Relaxed crystal structures

Er11Co4Al9 (Cmmm), relaxed in r2SCAN:
{"group": "Cmmm", "cell": {"a": 13.817, "b": 20.68, "c": 3.474}, "sites": [["Er", "2a", 0, 0, 0], ["Er", "4g", 0.3104, 0, 0], ["Er", "4i", 0, 0.1637, 0], ["Er", "4i", 0, 0.3755, 0], ["Er", "8p", 0.2423, 0.1711, 0], ["Co", "8q", 0.1562, 0.3982, 0.5], ["Al", "2c", 0.5, 0, 0.5], ["Al", "8q", 0.0999, 0.2691, 0.5], ["Al", "8q", 0.1524, 0.0683, 0.5]]}

HoPd5Al2 (I4/mmm), relaxed in r2SCAN:
{"group": "I4/mmm", "cell": {"a": 4.097, "c": 14.822}, "sites": [["Ho", "2a", 0, 0, 0], ["Pd", "2b", 0, 0, 0.5], ["Pd", "8g", 0, 0.5, 0.1438], ["Al", "4e", 0, 0, 0.2533]]}

LiTiAl6 (P4/mmm), relaxed in r2SCAN:
{"group": "P4/mmm", "cell": {"a": 5.637, "c": 3.954}, "sites": [["Li", "1a", 0, 0, 0], ["Ti", "1c", 0.5, 0.5, 0], ["Al", "2f", 0, 0.5, 0], ["Al", "4k", 0.2509, 0.2509, 0.5]]}

YPdAl4Ge2 (R-3m), relaxed in r2SCAN:
{"group": "R-3m", "cell": {"a": 4.146, "c": 31.274}, "sites": [["Y", "3a", 0, 0, 0], ["Pd", "3b", 0, 0, 0.5], ["Al", "6c", 0, 0, 0.1917], ["Al", "6c", 0, 0, 0.4196], ["Ge", "6c", 0, 0, 0.2776]]}
